Relaxed point defects in Hf3Si21N32 (P-6)

Each is one defect in a periodic cell, named by the atoms that it adds and removes. Nearby atoms may have rearranged, and its site needn't be the most stable one. Unless it was free, the lattice is the bulk crystal's, which may come from another functional.

N in place of one Hf atom (Hf8N97Si63, charge -5), loosely relaxed in r2SCAN:
168
Lattice="0 0 -8.8307 7.6932 -13.325 0 -7.6932 -13.325 0" pbc="T T T"
Si 0.103 -23.912 -8.826
N -0.272 -22.199 -8.819
Si -1.847 -21.494 -8.811
N -1.566 -19.732 -8.822
Si 4.143 -17.493 -8.828
Si -3.526 -17.048 -8.829
N 3.963 -15.762 -8.82
N -0.923 -15.423 -8.82
N -3.716 -15.332 -8.825
Si 2.377 -15.071 -8.814
Si -5.366 -14.745 -8.83
Si 5.27 -14.593 -8.823
Si -2.314 -14.3 -8.82
N 2.714 -13.407 -8.805
N 6.269 -11.436 -8.825
N -1.637 -11.262 -8.801
Hf 0.33 -10.493 -8.826
N 2.703 -9.229 -8.778
N -0.917 -2.121 -8.824
N -2.988 -8.465 -7.479
N 0.871 -24.451 -7.353
N 1.217 -20.218 -7.365
Si -1.437 -18.772 -7.354
Si 1.593 -18.52 -7.36
N 4.96 -17.954 -7.353
N 0.003 -17.765 -7.354
N -2.729 -17.599 -7.358
N -6.2 -15.183 -7.362
Si -5.377 -12.095 -7.353
Si 5.472 -11.925 -7.352
Si -2.404 -11.621 -7.356
Si 3.54 -9.594 -7.363
Si -4.361 -9.337 -7.406
N 1.718 -6.496 -7.42
Si -1.146 -5.425 -7.36
Si 1.768 -4.837 -7.374
Si -0.093 -2.573 -7.354
N -2.65 -21.957 -7.334
Si -0.151 -16.016 -7.348
N 1.51 -15.487 -7.341
N 5.308 -13.663 -7.349
N -2.333 -13.402 -7.319
Si 2.594 -12.45 -7.339
N 1.124 -11.68 -7.314
N 3.895 -11.306 -7.334
N -4.042 -11.06 -7.35
N 0.14 -4.244 -7.33
N 0.139 -8.945 -7.215
Hf -1.735 -8.406 -6.095
Si 0.097 -23.929 -5.886
N 2.421 -22.318 -5.914
N -0.236 -22.208 -5.886
Si -1.813 -21.499 -5.882
Si 1.163 -21.19 -5.898
N -1.557 -19.735 -5.882
N 2.489 -18.137 -5.886
N -5.137 -17.585 -5.913
Si 4.149 -17.492 -5.884
Si -3.522 -17.058 -5.89
N 3.966 -15.766 -5.876
N -0.925 -15.439 -5.872
N -3.72 -15.345 -5.867
Si 2.379 -15.074 -5.871
Si -5.372 -14.769 -5.884
Si 5.276 -14.599 -5.88
Si -2.319 -14.33 -5.868
N 2.711 -13.407 -5.863
N -5.364 -13.045 -5.884
N 6.275 -11.444 -5.881
N -1.659 -11.03 -5.884
N 2.736 -9.259 -5.855
Hf 1.312 -7.705 -5.928
N -1.014 -6.368 -5.897
N -0.915 -2.131 -5.878
Hf 0.413 -10.589 -5.848
N -2.922 -8.594 -4.475
N 1.903 -6.456 -4.464
N 0.864 -24.454 -4.415
N -2.622 -21.964 -4.416
N 1.22 -20.219 -4.426
Si -1.44 -18.778 -4.409
Si 1.592 -18.521 -4.415
N 4.971 -17.977 -4.416
N 0.001 -17.771 -4.406
N -2.735 -17.608 -4.414
Si -0.149 -16.022 -4.402
N 1.51 -15.49 -4.4
N -6.202 -15.202 -4.407
N 5.31 -13.667 -4.409
N -2.303 -13.372 -4.414
Si 2.621 -12.464 -4.385
Si -5.393 -12.109 -4.414
Si 5.494 -11.937 -4.406
Si -2.418 -11.589 -4.414
N 3.918 -11.317 -4.404
N -4.061 -11.073 -4.432
Si 3.604 -9.618 -4.405
Si -4.393 -9.365 -4.446
Si -1.131 -5.462 -4.423
Si 1.8 -4.803 -4.429
N 0.147 -4.28 -4.421
Si -0.097 -2.594 -4.41
N 1.174 -11.657 -4.343
N 0.137 -8.879 -4.326
N 2.351 -22.375 -3.002
Si 1.139 -21.194 -2.962
Hf 1.427 -7.683 -2.969
Si 0.102 -23.918 -2.938
N -0.265 -22.205 -2.934
Si -1.841 -21.502 -2.923
N -1.572 -19.738 -2.936
N 2.49 -18.139 -2.945
N -5.135 -17.586 -2.941
Si 4.15 -17.495 -2.943
Si -3.521 -17.051 -2.941
N 3.966 -15.768 -2.945
N -0.926 -15.432 -2.934
N -3.716 -15.335 -2.95
Si 2.38 -15.076 -2.927
Si -5.367 -14.753 -2.937
Si 5.271 -14.596 -2.936
Si -2.317 -14.311 -2.939
N 2.722 -13.412 -2.916
N -5.342 -13.025 -2.932
N 6.274 -11.441 -2.931
N -1.703 -11.07 -2.944
Hf 0.338 -10.54 -2.901
N 2.838 -9.211 -2.941
N -1.014 -6.326 -2.93
N -0.918 -2.124 -2.945
Hf -1.879 -8.248 -2.756
N -3.309 -8.065 -1.559
N 0.875 -24.44 -1.469
N 1.209 -20.231 -1.482
Si -1.439 -18.774 -1.465
Si 1.596 -18.533 -1.474
N 4.962 -17.936 -1.47
N 0.004 -17.771 -1.466
N -2.73 -17.598 -1.469
Si -0.15 -16.018 -1.46
N 1.511 -15.488 -1.457
N -6.199 -15.181 -1.467
N 5.306 -13.661 -1.465
N -2.342 -13.384 -1.479
Si -5.355 -12.058 -1.466
Si 5.457 -11.919 -1.462
N 3.872 -11.303 -1.454
N -4.03 -10.985 -1.461
Si -4.416 -9.255 -1.48
N 0.732 -9.03 -1.505
Si -1.15 -5.403 -1.459
Si 1.762 -4.804 -1.471
N 0.136 -4.224 -1.495
Si -0.097 -2.558 -1.469
N -2.655 -21.954 -1.447
Si 2.562 -12.45 -1.444
N 1.068 -11.738 -1.433
Si -2.401 -11.595 -1.443
Si 3.531 -9.584 -1.397
N 1.69 -6.457 -1.432
N -0.707 -9.06 -1.2
N 2.334 -22.381 0.001
Si 1.133 -21.192 -0.002
N 2.484 -18.136 -0.001
N -5.137 -17.591 -0.003
N -5.337 -13.02 -0.004
Hf 0.66 -7.561 -0.033
N -0.981 -6.246 0.001

N in place of one Hf atom (Hf8N97Si63, charge -2, atomic moments summing to 0.7 μB), loosely relaxed in r2SCAN:
168
Lattice="0 0 -8.8307 7.6932 -13.325 0 -7.6932 -13.325 0" pbc="T T T"
Hf 0.654 -7.521 -8.829
N -2.932 -8.561 -7.631
N 0.906 -24.402 -7.358
N -2.682 -21.968 -7.359
N 1.223 -20.212 -7.363
Si -1.438 -18.779 -7.359
Si 1.594 -18.505 -7.36
N 4.963 -17.967 -7.355
N 0.001 -17.771 -7.36
N -2.724 -17.602 -7.359
Si -0.149 -16.022 -7.359
N 1.515 -15.5 -7.359
N -6.185 -15.192 -7.359
N 5.304 -13.666 -7.358
Si 2.61 -12.464 -7.369
Si -5.386 -12.113 -7.357
Si 5.475 -11.933 -7.361
Si -2.386 -11.621 -7.371
N 1.152 -11.634 -7.394
N 3.894 -11.3 -7.366
N -4.038 -11.064 -7.36
Si 3.5 -9.599 -7.406
Si -4.427 -9.387 -7.403
N 1.72 -6.493 -7.413
Si -1.137 -5.391 -7.36
Si 1.785 -4.82 -7.363
Si -0.083 -2.565 -7.354
N -2.308 -13.381 -7.343
N 0.156 -4.239 -7.314
N 0.094 -8.923 -7.242
Hf -1.65 -8.387 -6.021
Si 0.096 -23.923 -5.889
N -0.224 -22.204 -5.894
N 2.522 -22.226 -5.903
Si -1.827 -21.507 -5.897
Si 1.164 -21.162 -5.892
N -1.561 -19.75 -5.889
N 2.497 -18.143 -5.888
N -5.119 -17.613 -5.893
Si 4.15 -17.495 -5.884
Si -3.506 -17.057 -5.887
N 3.973 -15.772 -5.882
N -0.919 -15.431 -5.884
N -3.708 -15.336 -5.876
Si 2.381 -15.092 -5.89
Si -5.362 -14.77 -5.883
Si 5.279 -14.607 -5.889
Si -2.304 -14.323 -5.88
N 2.705 -13.416 -5.899
N -5.357 -13.035 -5.881
N 6.293 -11.458 -5.89
N -1.652 -11.008 -5.898
Hf 0.433 -10.593 -5.89
N 2.702 -9.283 -5.875
Hf 1.346 -7.694 -5.916
N -1.03 -6.38 -5.904
N -0.91 -2.132 -5.883
N 0.911 -24.391 -4.416
N -2.643 -21.982 -4.416
N 1.24 -20.221 -4.416
Si -1.435 -18.784 -4.416
Si 1.598 -18.511 -4.416
N 4.972 -17.994 -4.416
N 0.006 -17.778 -4.416
N -2.723 -17.609 -4.416
Si -0.145 -16.027 -4.416
N 1.517 -15.497 -4.416
N -6.193 -15.222 -4.416
N 5.301 -13.673 -4.416
N -2.285 -13.35 -4.416
Si 2.66 -12.495 -4.416
Si -5.378 -12.098 -4.416
Si 5.507 -11.952 -4.416
N 1.215 -11.659 -4.416
Si -2.388 -11.583 -4.416
N 3.93 -11.324 -4.416
N -4.033 -11.047 -4.416
Si 3.581 -9.638 -4.416
Si -4.345 -9.345 -4.416
N 0.019 -8.861 -4.416
N -2.864 -8.558 -4.416
N 1.82 -6.478 -4.417
Si -1.139 -5.464 -4.416
Si 1.796 -4.806 -4.416
N 0.139 -4.293 -4.416
Si -0.096 -2.599 -4.416
N -3.708 -15.336 -2.957
Si -2.304 -14.323 -2.951
N -5.357 -13.036 -2.95
N 2.702 -9.283 -2.957
Si 0.096 -23.924 -2.942
N -0.224 -22.204 -2.937
N 2.522 -22.226 -2.928
Si -1.827 -21.507 -2.935
Si 1.164 -21.162 -2.939
N -1.561 -19.75 -2.943
N 2.496 -18.143 -2.944
N -5.119 -17.613 -2.938
Si 4.149 -17.495 -2.947
Si -3.506 -17.057 -2.944
N 3.973 -15.772 -2.949
N -0.919 -15.431 -2.947
Si 2.381 -15.092 -2.942
Si -5.362 -14.77 -2.949
Si 5.279 -14.607 -2.943
N 2.705 -13.416 -2.933
N 6.293 -11.458 -2.942
N -1.652 -11.008 -2.934
Hf 0.432 -10.593 -2.942
Hf 1.347 -7.694 -2.918
N -1.03 -6.38 -2.927
N -0.91 -2.132 -2.949
Hf -1.65 -8.387 -2.811
N 0.096 -8.921 -1.588
N 0.906 -24.402 -1.473
N -2.682 -21.968 -1.472
N 1.222 -20.212 -1.469
Si -1.438 -18.779 -1.472
Si 1.594 -18.505 -1.471
N 4.963 -17.967 -1.476
N 0.001 -17.771 -1.472
N -2.725 -17.602 -1.472
Si -0.149 -16.022 -1.473
N 1.515 -15.5 -1.473
N -6.185 -15.192 -1.473
N 5.304 -13.666 -1.473
N -2.309 -13.381 -1.488
Si 2.61 -12.464 -1.463
Si -5.386 -12.113 -1.474
Si 5.475 -11.933 -1.47
Si -2.387 -11.621 -1.461
N 3.894 -11.3 -1.465
N -4.038 -11.064 -1.471
Si -1.137 -5.391 -1.472
Si 1.785 -4.821 -1.469
N 0.156 -4.239 -1.517
Si -0.083 -2.565 -1.478
N 1.153 -11.634 -1.437
Si 3.501 -9.599 -1.426
Si -4.427 -9.387 -1.428
N 1.718 -6.494 -1.419
N -2.932 -8.561 -1.202
Si 0.09 -23.914 -0.001
N 2.377 -22.306 0
N -0.274 -22.201 -0.001
Si -1.862 -21.495 0
Si 1.104 -21.159 0
N -1.564 -19.743 0
N 2.494 -18.136 -0.001
N -5.125 -17.606 0
Si 4.147 -17.488 0
Si -3.51 -17.054 0
N 3.974 -15.764 0
N -0.917 -15.425 -0.001
N -3.706 -15.333 -0.001
Si 2.379 -15.089 -0.001
Si -5.358 -14.766 -0.001
Si 5.284 -14.602 0
Si -2.301 -14.316 0
N 2.694 -13.413 -0.001
N -5.357 -13.035 0
N 6.286 -11.454 -0.001
N -1.627 -11.177 -0.001
Hf 0.331 -10.475 0
N 2.591 -9.241 -0.001
N -2.26 -8.462 -0.001
N -0.948 -6.209 -0.001
N -0.904 -2.131 0

N in place of one Hf atom (Hf8N97Si63, charge -4, atomic moments summing to 0.7 μB), loosely relaxed in r2SCAN:
168
Lattice="0 0 -8.8307 7.6932 -13.325 0 -7.6932 -13.325 0" pbc="T T T"
Si 0.1 -23.914 -8.823
N 2.353 -22.352 -8.811
N -0.28 -22.202 -8.826
Si -1.863 -21.498 -8.826
Si 1.12 -21.184 -8.821
N -1.577 -19.739 -8.827
N 2.483 -18.14 -8.825
Si 4.144 -17.5 -8.824
Si -3.524 -17.045 -8.828
N 3.966 -15.77 -8.824
N -0.923 -15.421 -8.822
N -3.712 -15.326 -8.823
Si 2.377 -15.088 -8.826
Si -5.362 -14.743 -8.825
Si 5.274 -14.602 -8.824
Si -2.31 -14.3 -8.814
N 2.701 -13.42 -8.828
N -5.332 -13.015 -8.827
N 6.28 -11.449 -8.826
N -1.62 -11.303 -8.795
N 2.608 -9.243 -8.829
N -0.979 -6.196 -8.817
N -0.91 -2.122 -8.824
N -2.956 -8.483 -7.497
N 0.884 -24.433 -7.35
N -2.684 -21.966 -7.358
N 1.208 -20.22 -7.354
Si -1.446 -18.777 -7.356
Si 1.588 -18.521 -7.353
N -0.004 -17.771 -7.353
N -2.73 -17.595 -7.357
Si -0.156 -16.021 -7.35
N 1.508 -15.501 -7.353
N -6.194 -15.168 -7.353
N 5.302 -13.667 -7.352
Si 2.585 -12.454 -7.372
Si 5.467 -11.93 -7.357
N 1.127 -11.651 -7.387
N 3.886 -11.304 -7.363
Si 3.494 -9.598 -7.401
Si -4.347 -9.329 -7.382
N 1.7 -6.48 -7.42
Si 1.77 -4.822 -7.368
N 4.957 -17.955 -7.344
N -2.332 -13.398 -7.311
Si -5.372 -12.089 -7.347
Si -2.402 -11.625 -7.34
N -4.035 -11.052 -7.342
Si -1.141 -5.396 -7.346
N 0.148 -4.225 -7.31
Si -0.087 -2.558 -7.347
N 0.151 -8.932 -7.209
Hf -1.717 -8.391 -6.077
Si 0.098 -23.927 -5.884
N 2.453 -22.282 -5.884
N -0.248 -22.209 -5.889
Si -1.839 -21.509 -5.894
Si 1.156 -21.187 -5.885
N -1.575 -19.746 -5.885
N 2.487 -18.143 -5.88
N -5.131 -17.588 -5.903
Si 4.148 -17.503 -5.874
Si -3.519 -17.052 -5.885
N 3.968 -15.776 -5.872
N -0.925 -15.435 -5.872
N -3.715 -15.336 -5.855
Si 2.379 -15.092 -5.887
Si -5.367 -14.757 -5.875
Si 5.273 -14.605 -5.883
Si -2.314 -14.321 -5.857
N 2.717 -13.423 -5.905
N -5.349 -13.029 -5.872
N 6.283 -11.455 -5.885
N -1.649 -11.02 -5.877
Hf 0.424 -10.56 -5.903
N 2.721 -9.274 -5.875
Hf 1.316 -7.696 -5.935
N -1.011 -6.365 -5.895
N -0.913 -2.122 -5.875
N 0.888 -24.426 -4.41
N -2.651 -21.976 -4.414
N 1.208 -20.219 -4.415
Si -1.445 -18.783 -4.412
Si 1.587 -18.521 -4.41
N 4.971 -17.996 -4.407
N -0.004 -17.776 -4.408
N -2.732 -17.606 -4.412
Si -0.151 -16.026 -4.406
N 1.511 -15.495 -4.411
N -6.202 -15.197 -4.404
N 5.298 -13.675 -4.409
N -2.286 -13.347 -4.398
Si 2.663 -12.502 -4.422
Si -5.37 -12.089 -4.407
Si 5.507 -11.951 -4.41
N 1.215 -11.696 -4.438
Si -2.39 -11.562 -4.397
N 3.931 -11.331 -4.417
N -4.034 -11.043 -4.401
Si 3.58 -9.643 -4.423
Si -4.351 -9.329 -4.418
N 0.115 -8.898 -4.397
N -2.869 -8.564 -4.397
N 1.87 -6.456 -4.442
Si -1.128 -5.475 -4.409
Si 1.796 -4.797 -4.422
N 0.141 -4.281 -4.411
Si -0.098 -2.594 -4.407
N 2.413 -22.303 -2.965
N -3.714 -15.332 -2.951
Hf 0.451 -10.635 -2.984
N 2.736 -9.298 -2.953
Hf 1.42 -7.682 -2.964
Si 0.1 -23.925 -2.936
N -0.259 -22.209 -2.933
Si -1.846 -21.509 -2.931
Si 1.135 -21.178 -2.946
N -1.576 -19.746 -2.938
N 2.485 -18.144 -2.94
N -5.131 -17.589 -2.939
Si 4.147 -17.505 -2.941
Si -3.519 -17.05 -2.941
N 3.967 -15.778 -2.946
N -0.925 -15.431 -2.938
Si 2.38 -15.092 -2.937
Si -5.366 -14.75 -2.935
Si 5.272 -14.608 -2.936
Si -2.315 -14.316 -2.94
N 2.718 -13.423 -2.933
N -5.331 -13.017 -2.931
N 6.288 -11.459 -2.934
N -1.636 -11.012 -2.909
N -0.993 -6.369 -2.921
N -0.915 -2.126 -2.941
Hf -1.647 -8.383 -2.755
N 0.297 -8.919 -1.666
N -3.267 -8.116 -1.598
N 0.894 -24.421 -1.467
N -2.686 -21.965 -1.464
N 1.204 -20.226 -1.467
Si -1.446 -18.777 -1.467
Si 1.59 -18.526 -1.466
N 4.96 -17.951 -1.472
N -0.003 -17.774 -1.465
N -2.731 -17.595 -1.468
Si -0.155 -16.022 -1.464
N 1.509 -15.499 -1.468
N -6.195 -15.173 -1.464
N 5.301 -13.669 -1.467
N -2.332 -13.384 -1.483
Si 2.599 -12.466 -1.46
Si -5.353 -12.069 -1.46
Si 5.474 -11.934 -1.463
N 3.893 -11.311 -1.46
N -4.014 -10.999 -1.452
Si -1.147 -5.401 -1.463
Si 1.775 -4.817 -1.469
N 0.147 -4.232 -1.507
Si -0.088 -2.563 -1.469
N 1.142 -11.661 -1.445
Si -2.387 -11.613 -1.435
Si 3.503 -9.608 -1.417
Si -4.432 -9.299 -1.444
N 1.731 -6.476 -1.434
N -0.902 -8.86 -0.825
N -5.137 -17.584 0
Hf 0.281 -10.472 -0.015
Hf 0.621 -7.529 -0.036

N in place of one Si atom (Hf9N97Si62, charge +1), loosely relaxed in r2SCAN:
168
Lattice="0 0 -8.8307 7.6932 -13.325 0 -7.6932 -13.325 0" pbc="T T T"
N -0.243 -22.208 -8.808
Si -1.854 -21.496 -8.823
N -1.582 -19.746 -8.823
N 2.522 -18.164 -8.798
Si 4.174 -17.526 -8.818
N 3.999 -15.802 -8.828
Si 1.17 -21.197 -8.716
N -5.174 -9.09 -8.711
N -4.264 -9.52 -7.678
N -4.083 -10.875 -7.511
N -3.174 -8.781 -7.465
N 0.838 -24.404 -7.367
Si -1.436 -18.772 -7.354
N -2.698 -17.561 -7.362
Si -0.136 -16.027 -7.36
N 1.536 -15.529 -7.36
N -6.17 -15.194 -7.369
N 5.298 -13.676 -7.363
N -2.284 -13.265 -7.372
Si 2.648 -12.529 -7.362
Si -5.467 -12.051 -7.39
Si 5.484 -11.942 -7.352
N 1.177 -11.676 -7.364
Si -2.352 -11.519 -7.385
N 3.881 -11.317 -7.357
Si 3.506 -9.635 -7.357
N -0.05 -8.875 -7.387
N 4.952 -8.632 -7.362
N 1.821 -6.451 -7.361
Si -1.098 -5.447 -7.358
Si 1.836 -4.755 -7.361
N 0.172 -4.28 -7.36
Si -0.072 -2.576 -7.366
N 1.249 -20.23 -7.295
Si 1.611 -18.516 -7.324
N 0.014 -17.78 -7.35
N -2.689 -4.708 -7.349
Si 0.087 -23.866 -5.875
N -0.34 -22.174 -5.871
Si -1.91 -21.475 -5.879
N -1.606 -19.73 -5.883
N 2.516 -18.157 -5.854
N -5.082 -17.574 -5.891
Si 4.17 -17.527 -5.874
Si -3.463 -17.003 -5.889
N 4 -15.802 -5.887
N -0.9 -15.392 -5.896
N -3.678 -15.276 -5.898
Si 2.399 -15.139 -5.888
Si -5.338 -14.726 -5.909
Si 5.292 -14.62 -5.892
Si -2.271 -14.268 -5.893
N 2.696 -13.448 -5.89
N -5.315 -12.974 -5.931
N 6.267 -11.435 -5.886
N -1.673 -10.91 -5.903
Hf 0.459 -10.584 -5.894
N 2.57 -9.284 -5.89
Hf -1.765 -8.465 -5.945
Hf 1.212 -7.619 -5.893
N -0.972 -6.444 -5.901
N -0.891 -2.145 -5.896
N 2.228 -22.399 -5.776
Si 1.084 -21.176 -5.823
N -0.083 -8.864 -4.458
N -3.063 -8.472 -4.482
N 0.859 -24.43 -4.401
N 1.185 -20.21 -4.351
Si -1.434 -18.77 -4.41
Si 1.598 -18.516 -4.381
N 0.007 -17.768 -4.411
N -2.701 -17.563 -4.416
Si -0.138 -16.021 -4.42
N 1.535 -15.527 -4.418
N -6.167 -15.186 -4.438
N 5.295 -13.678 -4.421
N -2.239 -13.301 -4.423
Si 2.643 -12.524 -4.419
Si -5.409 -12.087 -4.428
Si 5.482 -11.943 -4.423
N 1.174 -11.664 -4.42
Si -2.412 -11.556 -4.425
N 3.878 -11.314 -4.417
N -4.047 -11.042 -4.439
Si 3.495 -9.632 -4.415
Si -4.518 -9.374 -4.428
N 4.933 -8.623 -4.406
N 1.809 -6.454 -4.425
Si -1.103 -5.451 -4.426
Si 1.833 -4.757 -4.422
N -2.689 -4.706 -4.407
N 0.17 -4.28 -4.428
Si -0.07 -2.574 -4.428
Si -5.341 -14.749 -2.957
Si 5.293 -14.623 -2.95
Si -2.258 -14.286 -2.954
N -5.354 -13.019 -2.961
N -1.659 -10.919 -2.965
Hf -1.739 -8.386 -3
N -0.885 -2.143 -2.953
Si 0.059 -23.925 -2.938
N 2.388 -22.315 -2.899
N -0.299 -22.209 -2.927
Si -1.884 -21.493 -2.94
Si 1.098 -21.178 -2.892
N -1.59 -19.743 -2.937
N 2.518 -18.17 -2.911
N -5.088 -17.569 -2.949
Si 4.17 -17.531 -2.933
Si -3.462 -17.008 -2.946
N 3.998 -15.805 -2.945
N -0.897 -15.414 -2.946
N -3.675 -15.285 -2.95
Si 2.397 -15.141 -2.946
N 2.694 -13.45 -2.95
N 6.25 -11.453 -2.94
Hf 0.447 -10.578 -2.948
N 2.57 -9.282 -2.941
Hf 1.229 -7.61 -2.944
N -0.944 -6.413 -2.949
N 0.883 -24.408 -1.467
Si -1.434 -18.78 -1.465
N 0.021 -17.798 -1.461
N -2.697 -17.568 -1.472
Si -0.132 -16.038 -1.473
N 1.536 -15.531 -1.473
N -6.165 -15.196 -1.479
N 5.293 -13.683 -1.477
N -2.229 -13.311 -1.485
Si 2.636 -12.53 -1.479
Si -5.405 -12.104 -1.491
Si 5.466 -11.953 -1.476
N 1.165 -11.68 -1.49
Si -2.382 -11.572 -1.498
N 3.87 -11.321 -1.476
N -4.028 -11.071 -1.489
Si 3.507 -9.637 -1.474
Si -4.42 -9.409 -1.495
N -0.05 -8.851 -1.48
N 4.968 -8.647 -1.46
N -3.008 -8.497 -1.482
N 1.828 -6.448 -1.482
Si -1.1 -5.442 -1.474
Si 1.835 -4.751 -1.476
N -2.688 -4.703 -1.462
N 0.172 -4.277 -1.474
Si -0.07 -2.573 -1.479
N 1.281 -20.277 -1.384
Si 1.62 -18.544 -1.432
Hf -1.659 -8.42 -0.059
Si 0.052 -23.929 -0.005
N -5.084 -17.572 -0.003
Si -3.462 -17.005 -0.002
N -0.9 -15.405 0.001
N -3.677 -15.28 -0.006
Si 2.398 -15.14 -0.001
Si -5.342 -14.741 -0.006
Si 5.292 -14.621 -0.003
Si -2.267 -14.276 -0.013
N 2.694 -13.449 -0.005
N -5.338 -12.998 -0.001
N 6.246 -11.445 -0.009
N -1.644 -10.917 -0.029
Hf 0.485 -10.588 -0.009
N 2.58 -9.295 -0.002
Hf 1.269 -7.616 -0.005
N -0.957 -6.42 0.001
N -0.889 -2.143 -0.007

N in place of one Si atom (Hf9N97Si62, charge -1), loosely relaxed in r2SCAN:
168
Lattice="0 0 -8.8307 7.6932 -13.325 0 -7.6932 -13.325 0" pbc="T T T"
Si 0.076 -23.935 -8.818
N -0.224 -22.205 -8.811
Si -1.831 -21.498 -8.823
N -1.566 -19.739 -8.824
N 2.525 -18.15 -8.802
Si 4.175 -17.509 -8.82
N 4.005 -15.782 -8.823
Si 2.405 -15.116 -8.828
Si 5.303 -14.595 -8.822
N 2.714 -13.43 -8.828
N -5.344 -13.021 -8.828
Hf 0.466 -10.581 -8.83
N -5.143 -9.08 -8.807
Hf 1.233 -7.645 -8.828
Si 1.221 -21.224 -8.725
N -4.276 -9.521 -7.782
N -4.07 -10.925 -7.526
N 0.862 -24.419 -7.374
Si -1.431 -18.764 -7.357
N 0.024 -17.778 -7.351
N -2.697 -17.559 -7.367
Si -0.128 -16.025 -7.36
N 1.54 -15.507 -7.357
N -6.17 -15.219 -7.366
N 5.327 -13.646 -7.351
N -2.286 -13.28 -7.379
Si 2.669 -12.498 -7.355
Si -5.418 -12.035 -7.385
N 1.195 -11.663 -7.355
Si -2.411 -11.515 -7.413
Si 3.504 -9.619 -7.357
N -0.022 -8.888 -7.372
N -3.235 -8.753 -7.368
N 4.934 -8.597 -7.377
N 1.794 -6.465 -7.355
Si -1.112 -5.462 -7.361
Si 1.828 -4.779 -7.361
N -2.692 -4.689 -7.351
N 0.164 -4.291 -7.365
Si -0.074 -2.589 -7.362
N 1.292 -20.238 -7.292
Si 1.622 -18.528 -7.327
Si 5.534 -11.891 -7.314
N 3.908 -11.297 -7.346
Hf -1.84 -8.488 -6.027
N -0.392 -22.109 -5.895
Si -1.943 -21.45 -5.889
N -1.62 -19.702 -5.885
N 2.518 -18.132 -5.856
N -5.083 -17.595 -5.891
Si 4.174 -17.506 -5.876
Si -3.469 -17.013 -5.891
N 4.009 -15.778 -5.885
N -0.898 -15.393 -5.898
N -3.68 -15.29 -5.901
Si 2.408 -15.113 -5.886
Si -5.342 -14.732 -5.907
Si 5.309 -14.593 -5.886
Si -2.276 -14.269 -5.903
N 2.717 -13.428 -5.885
N -5.311 -12.999 -5.926
N 6.335 -11.363 -5.875
N -1.683 -10.934 -5.922
Hf 0.43 -10.581 -5.891
N 2.578 -9.268 -5.888
Hf 1.166 -7.641 -5.889
N -0.999 -6.443 -5.904
N -0.889 -2.149 -5.892
Si 0.292 -23.725 -5.843
Si 1.061 -21.173 -5.806
N 1.978 -22.55 -5.653
Si -4.574 -9.416 -4.453
N -3.124 -8.525 -4.464
Si -1.429 -18.761 -4.412
Si 1.604 -18.501 -4.383
N 0.011 -17.754 -4.413
N -2.703 -17.564 -4.415
Si -0.132 -16.009 -4.422
N 1.539 -15.504 -4.417
N -6.166 -15.207 -4.433
N 5.327 -13.648 -4.418
N -2.244 -13.314 -4.427
Si 2.664 -12.495 -4.416
Si -5.414 -12.128 -4.41
Si 5.532 -11.894 -4.438
N 1.193 -11.651 -4.419
Si -2.43 -11.558 -4.44
N 3.905 -11.295 -4.42
N -4.065 -11.076 -4.425
Si 3.496 -9.618 -4.416
N -0.061 -8.885 -4.433
N 4.92 -8.589 -4.404
N 1.793 -6.469 -4.422
Si -1.113 -5.463 -4.432
Si 1.827 -4.782 -4.422
N -2.689 -4.684 -4.408
N 0.165 -4.29 -4.427
Si -0.07 -2.586 -4.424
N 0.837 -24.528 -4.349
N 1.204 -20.186 -4.35
Hf -1.757 -8.41 -3.051
Si -2.265 -14.291 -2.957
N -1.656 -10.942 -2.979
N -0.97 -6.417 -2.955
Si 0.075 -23.94 -2.922
N 2.366 -22.345 -2.911
N -0.289 -22.211 -2.941
Si -1.87 -21.494 -2.947
Si 1.117 -21.186 -2.904
N -1.573 -19.737 -2.941
N 2.52 -18.145 -2.912
N -5.091 -17.588 -2.947
Si 4.174 -17.51 -2.934
Si -3.468 -17.023 -2.945
N 4.006 -15.782 -2.945
N -0.893 -15.413 -2.946
N -3.675 -15.305 -2.948
Si 2.405 -15.116 -2.944
Si -5.343 -14.773 -2.948
Si 5.306 -14.596 -2.948
N 2.713 -13.43 -2.946
N -5.343 -13.057 -2.939
N 6.241 -11.42 -2.919
Hf 0.435 -10.578 -2.947
N 2.587 -9.276 -2.937
Hf 1.214 -7.64 -2.947
N -0.886 -2.146 -2.948
N 0.883 -24.434 -1.454
Si -1.423 -18.78 -1.467
N 0.03 -17.791 -1.465
N -2.695 -17.578 -1.473
Si -0.124 -16.032 -1.474
N 1.54 -15.505 -1.471
N -6.168 -15.23 -1.472
N 5.311 -13.666 -1.469
N -2.23 -13.323 -1.488
Si 2.635 -12.509 -1.472
Si -5.396 -12.118 -1.48
Si 5.469 -11.928 -1.463
N 1.157 -11.687 -1.482
Si -2.387 -11.575 -1.508
N 3.87 -11.307 -1.465
N -4.026 -11.085 -1.517
Si 3.515 -9.621 -1.471
Si -4.423 -9.417 -1.536
N -0.022 -8.878 -1.47
N 4.984 -8.636 -1.462
N -3.021 -8.491 -1.519
N 1.803 -6.465 -1.476
Si -1.115 -5.464 -1.477
Si 1.824 -4.777 -1.474
N -2.691 -4.686 -1.464
N 0.161 -4.292 -1.472
Si -0.077 -2.59 -1.473
N 1.292 -20.273 -1.395
Si 1.626 -18.55 -1.436
Hf -1.725 -8.451 -0.061
N -5.085 -17.594 -0.003
Si -3.469 -17.015 -0.005
N -0.897 -15.411 -0.001
N -3.681 -15.293 -0.011
Si -5.348 -14.747 -0.003
Si -2.273 -14.281 -0.013
N 6.249 -11.419 -0.002
N -1.639 -10.929 -0.045
N 2.589 -9.285 -0.004
N -0.987 -6.434 -0.002
N -0.892 -2.145 -0.001
